Relaxed surfaces of GeSi3Os4 (R-3m)

Miller indices refer to the conventional cell with roughly a = 4.2 Å, c = 20.5 Å. A slab's termination, or an adsorbate's site, needn't be the most stable one. Unless it was free, the lattice is the bulk crystal's, which may come from another functional.

A (11-20) slab with C added as an adsorbate (1 C, 4 Ge, 16 Os and 12 Si atoms), relaxed in RPBE with the first 16 atoms held:
33
Lattice="7.3355 0 0 2.4452 6.924 0 0 0 20.7328" pbc="T T F"
Ge 0 0 5.426
Os 4.924 0.918 6.037
Si 2.451 1.747 5.971
Os 7.332 2.592 6.044
Si 4.89 3.462 5.97
Os 2.448 4.332 6.044
Si 7.33 5.177 5.971
Os 4.857 6.006 6.037
Ge 3.668 0 8.015
Si 6.13 1.714 8.029
Si 1.223 3.462 8.022
Si 3.651 5.21 8.029
Os 1.231 0.92 8.129
Os 3.664 2.649 8.095
Os 6.116 4.275 8.095
Os 8.55 6.004 8.129
Si 2.471 1.707 10.148
Si 7.339 5.214 10.148
Os 4.864 5.985 10.102
Ge 0.006 0.009 10.217
Os 4.896 0.934 10.156
Os 7.312 2.654 10.218
Si 4.899 3.449 10.194
Os 2.461 4.263 10.17
Os 1.417 0.941 12.187
Os 6.04 4.447 12.222
Si 3.594 5.294 12.196
Os 8.455 5.965 12.184
Os 3.658 2.689 12.258
Si 8.534 3.456 12.306
Si 6.376 1.448 12.364
Ge 3.785 0.08 12.889
C 5.417 2.84 13.134

A (11-20) slab with C added as an adsorbate (1 C, 4 Ge, 16 Os and 12 Si atoms), relaxed in RPBE with the first 16 atoms held:
33
Lattice="7.3355 0 0 2.4452 6.924 0 0 0 20.7328" pbc="T T F"
Ge 0 0 5.426
Os 4.924 0.918 6.037
Si 2.451 1.747 5.971
Os 7.332 2.592 6.044
Si 4.89 3.462 5.97
Os 2.448 4.332 6.044
Si 7.33 5.177 5.971
Os 4.857 6.006 6.037
Ge 3.668 0 8.015
Si 6.13 1.714 8.029
Si 1.223 3.462 8.022
Si 3.651 5.21 8.029
Os 1.231 0.92 8.129
Os 3.664 2.649 8.095
Os 6.116 4.275 8.095
Os 8.55 6.004 8.129
Os 4.9 0.937 10.124
Si 4.901 3.469 10.145
Os 4.884 6.021 10.117
Ge 0.001 0.002 10.165
Si 2.477 1.694 10.198
Os 7.361 2.657 10.154
Os 2.465 4.257 10.169
Si 7.296 5.247 10.256
Os 1.247 0.953 12.249
Os 3.612 2.596 12.25
Si 8.502 3.524 12.189
Os 6.047 4.233 12.192
Os 8.626 6.042 12.206
Si 6.053 1.688 12.306
Si 3.713 5.219 12.296
C 2.933 1.048 13.221
Ge 6.509 6.323 13.471

A (11-20) slab (4 Ge, 16 Os and 12 Si atoms), relaxed in RPBE with the first 16 atoms held:
32
Lattice="7.3355 0 0 2.4452 6.924 0 0 0 20.7328" pbc="T T F"
Ge 0 0 5.426
Os 4.924 0.918 6.037
Si 2.451 1.747 5.971
Os 7.332 2.592 6.044
Si 4.89 3.462 5.97
Os 2.448 4.332 6.044
Si 7.33 5.177 5.971
Os 4.857 6.006 6.037
Ge 3.668 0 8.015
Si 6.13 1.714 8.029
Si 1.223 3.462 8.022
Si 3.651 5.21 8.029
Os 1.231 0.92 8.129
Os 3.664 2.649 8.095
Os 6.116 4.275 8.095
Os 8.55 6.004 8.129
Os 4.894 0.916 10.11
Os 7.331 2.643 10.136
Os 2.442 4.277 10.137
Os 4.88 6.003 10.111
Ge 0 0 10.222
Si 2.461 1.714 10.208
Si 4.889 3.461 10.214
Si 7.32 5.209 10.208
Os 1.256 0.918 12.205
Os 3.659 2.601 12.192
Os 6.123 4.326 12.191
Os 8.525 6.008 12.205
Si 6.117 1.743 12.261
Si 1.222 3.462 12.262
Si 3.662 5.181 12.261
Ge 3.668 0.001 12.796

A (11-20) slab (5 Ge, 20 Os and 15 Si atoms), relaxed in r2SCAN:
40
Lattice="7.2398 0 0 2.4133 6.8558 0 0 0 22.7398" pbc="T T F"
Ge 0 0 6.746
Si 2.42 1.73 7.21
Si 4.827 3.428 7.213
Si 7.233 5.126 7.21
Os 4.846 0.901 7.281
Os 7.236 2.576 7.288
Os 2.417 4.279 7.288
Os 4.807 5.954 7.281
Si 6.051 1.712 9.245
Si 3.602 5.144 9.245
Ge 3.62 0 9.26
Os 1.211 0.892 9.323
Os 3.624 2.61 9.321
Si 1.207 3.428 9.253
Os 6.029 4.246 9.321
Os 8.442 5.964 9.323
Ge 0 0 11.37
Os 4.825 0.905 11.37
Si 2.393 1.731 11.37
Os 7.236 2.607 11.37
Si 4.827 3.428 11.37
Os 2.417 4.249 11.37
Si 7.26 5.125 11.37
Os 4.828 5.95 11.37
Os 1.211 0.892 13.416
Os 3.624 2.61 13.419
Os 6.029 4.246 13.419
Os 8.442 5.964 13.416
Ge 3.62 0 13.479
Si 6.051 1.712 13.495
Si 1.207 3.428 13.486
Si 3.602 5.144 13.495
Os 4.846 0.901 15.458
Si 2.42 1.73 15.529
Os 7.236 2.576 15.452
Si 4.827 3.428 15.527
Os 2.417 4.279 15.452
Si 7.233 5.126 15.529
Os 4.807 5.954 15.458
Ge 0 0 15.993

A (01-18) slab (5 Ge, 20 Os and 15 Si atoms), relaxed in r2SCAN:
40
Lattice="4.1799 0 0 0 11.8399 0 0 0 22.8323" pbc="T T F"
Ge 2.09 8.938 6.85
Si 2.09 3 7.209
Si 2.09 5.993 7.224
Si 2.09 0.025 7.251
Os 0 1.523 7.322
Os 0 4.463 7.301
Os 0 7.478 7.327
Os 0 10.411 7.34
Si 0 0.044 9.295
Os 2.09 1.505 9.322
Si 0 2.994 9.27
Os 2.09 4.462 9.332
Ge 0 5.974 9.31
Si 0 8.943 9.291
Os 2.09 7.474 9.41
Os 2.09 10.421 9.38
Si 2.09 0.021 11.388
Os 0 1.51 11.372
Ge 2.09 3.021 11.416
Si 2.09 6.021 11.444
Si 2.09 8.941 11.416
Os 0 10.386 11.369
Os 0 4.532 11.46
Os 0 7.495 11.464
Os 2.09 10.407 13.422
Ge 0 0.067 13.523
Os 2.09 1.579 13.5
Os 2.09 4.537 13.51
Si 0 5.998 13.538
Os 2.09 7.461 13.452
Si 0 8.939 13.541
Si 0 3.047 13.562
Os 0 1.579 15.531
Os 0 4.519 15.51
Os 0 7.471 15.492
Os 0 10.404 15.505
Si 2.09 0.048 15.609
Si 2.09 3.042 15.623
Si 2.09 6.016 15.581
Ge 2.09 8.943 15.982

A (0001) slab (4 Ge, 16 Os and 12 Si atoms), relaxed in r2SCAN:
32
Lattice="4.1799 0 0 0 7.2398 0 0 0 28.0916" pbc="T T F"
Ge 0 7.207 7.236
Os 2.09 1.104 8.19
Os 0 4.872 8.31
Si 0 2.417 8.85
Si 2.09 5.981 8.879
Os 2.09 3.531 9.79
Os 0 0.056 9.885
Si 2.09 1.188 10.604
Si 0 4.833 10.661
Os 2.09 6.008 11.417
Os 0 2.435 11.491
Si 2.09 3.609 12.238
Si 0 0.008 12.33
Os 2.09 1.182 13.142
Os 0 4.848 13.164
Ge 0 2.43 14.045
Ge 2.09 6.016 14.046
Os 0 0.024 14.95
Os 2.09 3.599 14.928
Si 2.09 1.199 15.762
Si 0 4.837 15.853
Os 2.09 6.011 16.6
Os 0 2.438 16.674
Si 2.09 3.613 17.431
Si 0 0.018 17.488
Os 2.09 1.15 18.207
Os 0 4.915 18.301
Si 0 2.465 19.213
Si 2.09 6.029 19.242
Os 2.09 3.574 19.781
Os 0 0.103 19.902
Ge 2.09 1.239 20.856

A (01-15) slab (8 Ge, 32 Os and 24 Si atoms), relaxed in r2SCAN:
64
Lattice="8.3598 0 0 2.0899 9.1324 0 0 0 25.2499" pbc="T T F"
Si 8.389 7.596 7.448
Os 6.434 6.137 7.718
Os 1.986 6.154 7.742
Si 8.388 4.679 7.913
Si 4.21 4.826 7.892
Ge 4.199 1.809 8.155
Ge 8.392 1.909 8.157
Os 2.176 3.364 8.325
Os 6.24 3.337 8.399
Os 6.333 0.438 8.863
Os 2.089 0.577 9.009
Si 2.175 8.155 9.104
Si 6.236 8.169 9.069
Os 4.235 6.716 9.529
Os 8.335 6.716 9.726
Si 2.09 5.287 9.945
Si 6.296 5.285 9.933
Os 8.429 3.87 10.285
Os 4.138 3.903 10.362
Si 2.11 2.44 10.556
Si 6.28 2.449 10.601
Os 4.276 1.012 10.926
Os 8.306 1.036 11.044
Ge 4.184 8.682 11.246
Ge 8.383 8.688 11.224
Os 2.146 7.19 11.549
Os 6.231 7.207 11.644
Si 4.19 5.805 11.877
Si 8.364 5.761 12.001
Os 6.318 4.322 12.213
Os 2.036 4.343 12.356
Si 4.184 2.94 12.614
Si 8.356 2.935 12.636
Os 2.144 1.531 12.894
Os 6.222 1.552 13.037
Si 4.176 0.114 13.249
Si 8.35 0.07 13.373
Os 8.398 7.8 13.606
Os 4.124 7.817 13.701
Ge 2.086 6.325 14.004
Ge 6.247 6.319 14.026
Os 4.234 4.839 14.206
Os 8.264 4.862 14.323
Si 6.259 3.425 14.649
Si 2.07 3.434 14.694
Os 8.401 1.972 14.888
Os 4.11 2.005 14.965
Si 2.09 0.588 15.305
Si 6.243 0.59 15.317
Os 6.295 8.291 15.524
Os 2.035 8.291 15.721
Si 4.095 6.852 16.146
Os 2.09 5.297 16.241
Si 8.393 6.838 16.181
Os 6.207 5.436 16.387
Os 2.004 2.511 16.925
Os 6.3 2.537 16.851
Ge 4.148 3.966 17.093
Ge 8.34 4.066 17.095
Si 4.151 1.195 17.337
Si 8.329 1.049 17.358
Os 4.284 8.853 17.508
Os 8.196 8.87 17.532
Si 6.24 7.411 17.802
